Relaxed structures: amorphous As50Se28Te17S5

A learned potential made each cell by melting and quenching, and DFT then relaxed it at 0 K.

A cell of the glass, with its volume free (50 As, 5 S, 28 Se and 17 Te atoms), relaxed in r2SCAN+rVV10:
100
Lattice="14.3419 0 0 0 14.3419 0 0 0 14.3419" pbc="T T T"
Te 6.283 8.935 0.092
Se 14.028 10.215 0.152
As 12.01 13.601 0.192
Se 12.924 6.042 0.36
As 7.275 2.068 0.506
As 11.608 4.047 0.486
As 0.989 12.246 0.458
Se 8.362 5.585 0.64
As 3.962 7.768 0.565
As 0.346 4.184 0.717
Te 4.598 13.001 1.143
As 8.174 14.13 1.181
Te 2.212 1.824 1.262
As 4.194 3.562 1.446
Te 9.733 8.081 1.567
S 2.981 9.545 1.59
Se 5.858 2.2 2.517
Te 11.154 10.384 2.621
Se 12.398 3.668 2.812
Se 13.808 0.265 2.905
Te 7.43 11.103 2.934
As 10.593 2.142 3.23
As 8.835 3.891 3.416
As 3.813 5.05 3.458
Se 1.468 5.62 3.469
Te 6.997 7.014 3.683
As 1.372 1.466 3.76
Se 13.824 8.62 3.803
Se 1.788 11.931 3.829
As 13.869 12.602 4.223
As 1.757 7.938 4.327
As 2.993 13.93 4.301
As 10.217 5.655 4.528
As 5.401 10.675 4.496
As 9.391 10.609 4.615
As 5.168 8.203 5.106
Se 3.891 3.349 5.154
Se 10.205 12.871 5.196
Te 8.075 2.302 5.382
As 10.623 1.865 5.711
As 8.123 6.059 5.875
As 13.558 9.384 6.095
Te 13.799 4.359 6.185
As 11.217 4.216 6.284
As 7.005 10.907 6.328
Te 6.172 13.332 6.649
Te 14.157 13.756 6.58
As 2.367 14.319 6.635
S 11.947 7.86 6.707
Se 1.281 8.278 6.677
As 5.003 4.768 6.829
S 8.481 8.07 6.862
As 6.321 8.622 7.304
As 10.333 13.294 7.583
Se 2.894 5.657 7.695
As 3.328 12.404 7.944
Se 5.416 2.705 8.015
As 9.912 5.203 8.245
As 2.031 2.583 8.434
Te 10.016 10.813 8.514
Te 8.051 14.257 8.58
As 14.096 3.616 8.726
Se 12.67 1.694 8.826
Se 1.128 11.669 8.768
As 11.364 8.128 8.902
Se 9.148 3.183 9.155
Se 4.057 9.154 9.249
Se 5.988 5.877 9.463
As 4.022 14.209 9.551
Se 11.646 5.784 9.727
As 3.662 6.802 9.75
As 1.7 0.661 10.063
As 5.279 3.66 10.218
Te 13.532 8.979 10.174
As 2.739 3.946 10.387
As 11.101 2.563 10.45
Te 0.536 6.542 10.478
Se 10.154 0.392 10.61
Te 2.304 10.448 10.686
Se 7.673 9.01 10.792
As 9.94 11.843 10.95
As 12.366 11.751 11.444
Se 4.576 12.924 11.516
Se 2.312 2.089 11.886
As 12.902 14.071 12.222
As 6.507 14.231 12.197
As 6.723 7.413 12.338
As 8.916 10.127 12.465
Se 0.884 13.228 12.586
As 8.849 6.162 12.781
S 3.211 8.016 12.774
As 1.115 7.091 13.02
Te 10.671 8.164 13.235
S 5.612 1.612 13.388
Se 13.313 2.764 13.634
Se 2.13 5.007 13.654
Se 9.808 14.195 13.698
As 11.925 11.173 13.83
As 6.815 12.64 14.116
As 3.21 11.125 14.285

A cell of the glass, with its volume free (50 As, 5 S, 28 Se and 17 Te atoms), relaxed in r2SCAN+rVV10:
100
Lattice="14.4046 0 0 0 14.4046 0 0 0 14.4046" pbc="T T T"
Te 12.173 7.188 0.293
S 8.499 10.004 0.399
As 14.044 2.654 0.523
As 9.25 12.125 0.532
As 7.604 1.807 0.822
As 2.066 3.047 0.894
As 1.265 6.233 0.858
Se 14.091 11.776 0.987
As 7.147 4.24 1.134
Te 0.872 8.78 1.324
Se 4.407 10.409 1.283
Te 3.029 0.722 1.521
S 7.483 12.932 1.738
Te 3.734 6.569 1.762
As 13.592 13.993 1.758
Se 9.304 5.059 1.866
As 12.392 10.317 1.891
Se 9.613 1.429 2.068
Se 6.738 7.735 2.306
Se 10.649 11.868 2.532
As 8.113 9.711 2.607
S 0.233 5.373 2.725
As 3.128 8.948 2.724
As 1.893 3.895 3.228
Se 5.89 4.203 3.191
As 1.232 14.2 3.182
As 9.976 8.271 3.419
As 8.57 14.069 3.382
As 8.28 6.4 3.589
Se 6.481 0.775 3.995
Te 0.327 2.011 4.262
Se 12.833 9.927 4.294
As 0.743 10.441 4.476
As 7.438 2.917 4.561
Se 11.915 14.316 4.724
Te 11.363 3.765 5.04
As 5.112 8.798 5.136
Se 4.41 12.376 5.154
As 1.594 8.264 5.457
S 9.516 9.215 5.474
As 6.369 11.015 5.496
Se 3.475 1.322 5.666
As 10.978 12.411 5.826
As 12.868 5.861 5.885
Te 0.642 12.042 6.538
As 12.143 1.605 6.576
Se 6.123 3.17 6.578
Se 6.348 7.339 6.621
As 8.801 7.416 6.621
As 9.677 1.38 6.702
Se 3.358 9.241 6.747
As 4.977 14.152 6.754
Te 3.188 5.34 7.21
As 1.733 0.77 7.289
As 0.026 4.113 7.312
As 11.155 5.162 7.429
Se 9.48 13.509 7.439
Te 14.398 8.028 7.531
As 12.675 11.555 7.504
As 7.781 4.375 7.832
Se 6.259 10.821 7.895
As 8.614 10.644 8.497
Se 3.371 13.925 8.577
Se 12.47 3.494 8.701
As 1.092 5.885 8.678
Se 9.062 8.294 8.845
As 12.754 13.639 8.817
Se 1.243 2.414 8.983
Te 9.044 2.373 9.018
As 4.172 3.666 9.032
Te 6.324 4.92 9.984
Te 12.311 6.422 10.096
Se 10.959 12.905 10.272
As 4.205 11.17 10.373
As 6.122 12.766 10.514
Te 0.216 12.92 10.575
As 5.296 8.926 10.672
Se 3.138 7.812 10.789
As 1.547 9.767 10.769
As 12.394 8.919 10.945
As 2.737 4.195 11.005
Te 8.109 11.068 11.051
As 10.399 5.369 11.59
As 6.382 1.613 11.661
Se 2.953 1.935 11.859
As 12.493 12.491 12.137
Se 9.255 7.321 12.318
Se 14.365 8.782 12.318
As 2.816 11.203 12.372
Te 13.83 3.958 12.652
Se 5.871 13.82 12.655
Te 4.527 5.103 12.787
Te 8.651 2.232 12.863
S 5.776 9.08 12.867
As 10.995 8.806 13.009
Se 12.214 0.285 13.068
As 4.778 2.53 13.339
As 11.603 4.797 13.697
As 3.693 9.216 13.688
As 0.039 0.397 13.999

A cell of the glass, with its volume free (50 As, 5 S, 28 Se and 17 Te atoms), relaxed in r2SCAN+rVV10:
100
Lattice="14.2962 0 0 0 14.2962 0 0 0 14.2962" pbc="T T T"
As 9.229 4.698 0.227
As 0.375 8.675 0.424
Se 5.971 3.793 0.481
As 5.625 8.872 0.575
As 4.182 11.858 0.701
Se 2.414 5.459 0.888
As 12.074 2.563 1.085
Te 8.751 7.122 1.099
Se 11.356 4.844 1.381
Se 8.495 1.361 1.92
Se 5.19 0.433 1.965
As 0.658 0.724 2.026
As 7.822 3.691 2.04
Te 11.234 13.49 1.954
As 4.021 6.462 2.414
Te 0.279 11.314 2.558
Se 13.89 2.805 2.652
As 3.894 2.362 2.792
S 7.146 11.823 2.758
As 10.694 1.592 2.902
As 12.199 7.913 2.936
Se 2.871 8.562 2.882
As 8.643 10.143 2.903
Se 14.119 6.424 3.064
As 13.464 13.531 3.379
As 8.739 6.387 3.769
Te 2.269 0.587 4.092
Se 5.254 3.28 4.392
Te 7.286 8.456 4.445
Te 13.023 9.939 4.393
As 1.378 7.584 4.523
Te 2.993 5.383 4.635
As 9.923 11.573 4.554
As 7.763 12.969 4.661
As 10.908 7.024 4.908
Te 11.703 4.489 5.03
Se 4.256 12.464 5.066
As 0.759 2.953 5.778
As 2.542 10.981 5.946
Se 9.905 9.74 6.14
Se 3.867 8.973 6.155
As 6.259 11.699 6.228
Te 7.784 4.798 6.356
As 0.085 13.703 6.516
As 13.837 5.092 6.569
As 6.565 1.108 6.738
S 13.569 1.492 6.832
Se 8.898 0.529 7.052
Te 11.826 13.019 7.07
Se 2.637 2.866 7.324
As 10.13 4.32 7.395
As 11.797 10.437 7.616
As 10.09 6.716 7.941
As 5.546 13.422 7.884
As 4.586 6.185 7.988
As 2.359 5.053 8.278
As 8.315 10.911 8.268
Se 6.233 2.844 8.377
Se 1.11 8.033 8.415
As 2.641 11.533 8.411
As 3.518 8.367 8.453
Se 1.551 13.66 8.477
S 7.021 9.105 8.755
Te 13.145 4.425 8.985
As 0.662 10.241 9.281
As 9.251 0.028 9.372
As 12.113 6.82 9.515
Se 10.323 10.289 9.531
Te 8.529 5.411 9.63
Te 7.164 12.784 9.917
As 5.08 5.605 10.38
Se 2.862 4.587 10.603
As 5.957 9.775 10.637
As 13.585 0.808 10.671
Te 5.714 1.693 10.687
As 8.319 1.918 10.806
Se 12.993 12.777 10.79
Se 11.556 1.95 11.224
As 4.528 7.812 11.441
Se 1.866 10.216 11.358
Te 10.618 6.115 11.526
As 10.796 12.727 11.786
As 12.445 9.321 12.037
Se 7.968 9.656 11.97
Te 14.244 5.942 12.418
As 2.458 0.251 12.538
S 8.51 0.662 12.679
Se 0.267 1.196 12.87
As 0.085 10.527 13.012
As 10.758 0.586 13.106
Se 5.882 7.082 13.279
Se 5.769 12.429 13.25
As 1.991 7.179 13.516
Se 3.231 2.201 13.696
Te 11.083 10.874 13.691
As 12.627 7.522 13.767
S 3.747 9.803 14.045
As 7.316 10.72 14.003
As 5.529 1.493 14.122
Se 2.106 12.841 14.273

A cell of the glass, with its volume free (50 As, 5 S, 28 Se and 17 Te atoms), relaxed in r2SCAN+rVV10:
100
Lattice="14.3302 0 0 0 14.3302 0 0 0 14.3302" pbc="T T T"
Se 4.701 3.801 0.002
Te 12.116 12.199 0.114
As 12.306 3.605 0.212
As 9.85 4.343 0.304
Se 1.59 11.346 0.342
S 8.699 2.363 0.453
As 13.428 8.581 0.553
Se 8.642 13.375 0.61
As 0.205 6.314 0.738
As 5.5 11.157 0.794
As 2.479 4.003 0.93
As 3.554 12.668 0.872
As 2.9 8.568 1.07
Se 12.301 1.432 1.217
As 9.856 11.396 1.317
As 6.533 13.213 1.752
Se 5.015 7.629 2.027
Te 2.07 1.755 2.329
As 7.267 4.558 2.336
Se 11.788 8.39 2.278
Te 13.022 4.827 2.418
Se 9.545 5.362 2.429
Te 0.511 12.527 2.455
As 7.982 2.145 2.567
Se 1.252 7.451 2.566
As 5.517 9.795 2.902
As 3.049 12.678 3.332
As 10.234 2.397 3.642
Te 3.971 4.814 3.642
Se 8.399 8.616 3.623
As 12.161 10.372 3.698
As 4.164 2.193 3.812
Se 3.39 10.351 3.897
Te 7.749 12.767 4.118
As 10.836 14.319 4.131
Se 13.249 0.45 4.343
As 6.4 5.414 4.473
Te 0.036 10.091 5.071
As 9.873 7.459 5.204
As 6.77 8.881 5.355
Te 13.058 6.064 5.635
As 6.67 3.347 5.806
As 11.06 9.519 5.777
Se 0.945 3.131 5.879
Te 9.319 3.51 5.85
As 3.269 2.535 6.148
As 7.493 11.13 6.142
As 1.245 5.525 6.151
As 5.183 14.007 6.301
As 10.321 0.041 6.554
As 13.604 0.111 6.723
As 13.087 8.492 6.779
Se 2.931 0.301 7.032
As 11.888 1.942 6.963
Se 8.246 7.675 6.974
S 11.99 12.91 7.1
As 4.647 5.664 7.445
Te 5.239 11.654 7.487
Se 6.605 0.868 7.85
S 6.438 4.324 7.856
Se 10.48 5.368 8.492
As 1.246 5.833 8.636
S 1.543 9.342 8.623
Te 10.024 10.874 8.759
As 3.156 4.308 8.945
Se 5.156 7.541 8.862
As 7.315 13.314 9.207
Se 11.498 1.847 9.342
As 9.538 3.235 9.326
As 13.947 10.308 9.301
Se 0.37 12.604 9.413
Se 13.975 4.247 9.468
As 12.426 6.076 9.683
Te 8.141 9.363 10.371
As 5.83 6.096 10.68
As 2.032 8.504 10.743
Se 5.468 13.261 10.778
Se 8.597 0.387 10.86
Se 6.063 2.704 11.112
As 3.501 5.358 11.147
Te 11.098 11.82 11.176
As 9.251 5.992 11.359
S 9.61 3.712 11.54
Te 3.286 10.703 11.605
Te 2.646 0.282 11.743
As 0.085 9.696 11.732
As 1.156 12.395 11.677
Se 13.325 0.677 12.106
As 3.949 3.115 12.147
As 11.654 5.886 12.06
As 6.587 0.608 12.169
As 8.682 11.208 12.209
Te 6.242 7.907 12.52
Te 12.066 8.511 12.458
Se 1.058 3.378 13.359
Se 8.092 6.215 13.48
Se 2.438 7.273 13.514
As 11.451 0.287 13.589
As 0.877 0.985 13.604
Se 9.092 9.731 14.081

A cell of the glass, with its volume free (50 As, 5 S, 28 Se and 17 Te atoms), relaxed in r2SCAN+rVV10:
100
Lattice="14.3551 0 0 0 14.3551 0 0 0 14.3551" pbc="T T T"
As 9.161 3.495 0.045
Se 9.826 7.284 0.128
Se 2.813 5.104 0.181
Se 6.487 5.9 0.455
As 10.241 14.199 0.647
Te 12.985 2.368 0.832
Se 5.595 9.123 0.822
S 6.499 0.446 0.98
As 8.018 13.103 1.176
As 13.802 4.691 1.753
Te 12.011 10.669 1.883
As 5.095 11.313 1.883
Se 2.7 11.269 2.013
As 3.868 5.461 2.349
As 9.128 7.332 2.434
Te 4.078 2.835 2.57
Te 9.029 2.814 2.551
As 13.979 13.543 2.678
As 11.629 7.54 2.892
S 1.44 0.482 2.998
Se 8.438 9.595 2.994
As 6.943 1.164 3.081
Te 1.134 7.981 3.167
Te 11.914 4.983 3.607
Se 8.125 13.401 3.558
As 1.814 5.473 3.76
Te 12.03 0.439 3.945
As 10.404 10.576 4.004
Se 5.361 10.825 4.263
As 2.993 11.268 4.446
Se 14.055 11.887 4.487
As 4.382 7.77 4.816
Se 4.273 0.148 4.979
Se 7.499 6.15 4.953
Se 11.334 8.612 5.017
As 1.851 0.243 5.223
As 4.281 2.573 5.212
As 2.262 8.995 5.29
As 9.023 4.454 5.664
Se 3.237 5.76 5.677
As 12.28 12.962 5.804
Se 2 2.547 6.018
Se 10.269 0.917 6.652
Se 6.814 1.475 6.777
S 14.079 5.95 6.844
Se 5.31 8.361 6.963
Se 7.944 12.339 7.123
Se 10.322 5.789 7.237
As 7.117 6.814 7.243
As 12.395 4.485 7.3
S 13.59 14.056 7.334
As 7.81 3.492 7.699
S 14.2 9.802 7.7
Te 4.077 11.261 7.865
Se 5.876 4.864 7.967
As 8.457 0.192 8.067
As 12.453 8.416 8.17
As 12.089 1.097 8.337
Te 2.796 13.614 8.531
As 6.289 12.304 8.839
As 0.68 5.901 8.951
As 2.614 7.529 9.243
As 11.239 10.363 9.204
As 1.012 9.46 9.645
Te 12.418 4.713 9.937
Te 9.229 8.851 9.903
As 0.791 12.744 9.998
Te 9.95 3.182 10.125
As 13.666 7.638 10.19
Te 11.19 13.893 10.28
As 7.118 10.405 10.421
As 0.294 0.826 10.485
As 2.471 2.036 10.591
Se 5.481 8.694 10.609
Se 7.295 2.216 10.689
Se 12.529 10.69 11.252
As 5 13.542 11.404
Se 8.511 5.634 11.646
Se 2.028 6.961 11.561
As 6.502 4.218 11.692
As 11.264 1.688 11.868
As 3.726 9.917 11.856
Se 7.351 13.596 12.104
Te 1.022 3.566 12.162
Se 1.468 12.51 12.355
Te 3.949 1.256 12.621
As 11.502 9.017 12.661
As 7.217 11.267 12.779
As 14.224 14.332 12.754
As 4.076 6.5 12.967
As 4.837 11.739 13.099
As 7.724 7.296 13.23
As 9.231 1.285 13.252
Se 10.846 12.603 13.256
Te 12.971 5.638 13.791
Te 13.727 8.311 13.881
As 3.52 8.684 14.025
As 1.035 1.765 14.1
As 6.695 3.615 14.108
As 10.242 10.505 14.335

A cell of the glass, with its volume free (50 As, 5 S, 28 Se and 17 Te atoms), relaxed in r2SCAN+rVV10:
100
Lattice="14.3216 0 0 0 14.3216 0 0 0 14.3216" pbc="T T T"
Se 1.622 7.736 0.33
As 8.155 5.847 0.387
As 5.126 12.062 0.514
As 12.784 8.15 0.566
As 10.707 9.572 0.722
As 13.879 0.75 0.996
S 11.6 1 0.988
As 1.251 10.105 1.086
Te 12.359 11.577 1.14
As 8.234 2.671 1.293
Te 5.678 1.828 1.504
As 2.346 4.256 1.543
As 10.685 13.51 1.97
Se 7.828 8.275 2.141
As 7.228 14.021 2.101
As 2.497 1.971 2.578
As 0.088 4.295 2.639
Se 8.092 4.722 2.56
As 3.199 10.373 2.58
Te 2.001 12.704 2.574
S 5.904 12.326 2.687
Se 13.345 7.694 2.895
As 9.987 8.953 3.041
As 0.066 1.865 3.17
As 3.354 5.728 3.337
As 0.087 9.847 3.291
Se 9.176 11.139 3.615
Se 11.04 5.602 4.071
As 6.617 7.382 4.094
As 4.928 3.985 4.187
As 10.662 3.258 4.281
Se 11.459 13.903 4.268
Se 2.175 9.128 4.382
Se 5.633 9.493 4.796
As 2.983 2.65 4.858
As 11.146 11.598 4.937
Te 1.32 5.063 4.96
Se 7.906 1.181 5.255
Se 8.462 7.355 5.59
Te 1.618 13.508 5.557
Te 4.108 0.274 5.79
As 8.65 3.426 5.822
Se 12.521 3.147 5.925
Te 6.488 12.446 6.054
As 12.154 5.53 6.293
Te 5.31 4.918 6.608
Se 12.029 8.817 6.912
As 14.304 8.118 6.985
Se 9.799 11.585 7.023
As 5.175 8.921 7.081
Se 3.018 5.843 7.214
As 7.421 0.228 7.414
As 7.111 7.352 7.553
As 0.278 0.474 7.69
As 10.12 3.076 7.8
S 10.446 5.319 7.834
As 9.802 13.791 7.943
As 12.856 11.07 7.989
Se 0.719 10.052 8.193
As 6.114 10.938 8.227
Te 2.091 2.162 8.419
Te 14.309 6.096 8.814
Se 8.757 8.713 8.779
Se 3.875 11.636 8.752
Te 8.09 2.951 9.547
As 12.915 2.562 9.628
Te 0.092 13.105 9.715
As 11.427 10.196 9.887
As 8.948 13.018 10.143
Se 5.517 0.659 10.282
As 0.838 3.301 10.437
As 4.504 6.338 10.388
As 12.421 6.884 10.51
As 7.855 7.41 10.541
Se 5.64 8.487 10.603
As 3.465 13.98 10.996
As 4.409 11.713 11.113
As 12.98 0.56 11.15
Te 9.384 1.158 11.176
Se 10.958 12.171 11.208
Se 2.397 6.96 11.306
Se 11.692 3.716 11.422
Te 13.242 9.184 11.485
As 0.848 1.357 12.057
As 5.813 5.113 12.123
As 13.325 5.318 12.228
Te 2.262 10.79 12.239
Se 4.021 3.561 12.264
As 5.57 1.702 12.552
Te 9.185 8.475 12.577
As 7.64 10.609 12.58
As 3.275 8.404 13.043
Se 3.817 0.271 13.354
S 8.398 3.726 13.671
Se 0.062 2.647 13.952
S 8.745 11.928 14.042
As 7.104 13.467 13.989
Se 5.921 9.921 14.146
Te 11.707 5.829 14.271
Se 5.74 6.183 14.284
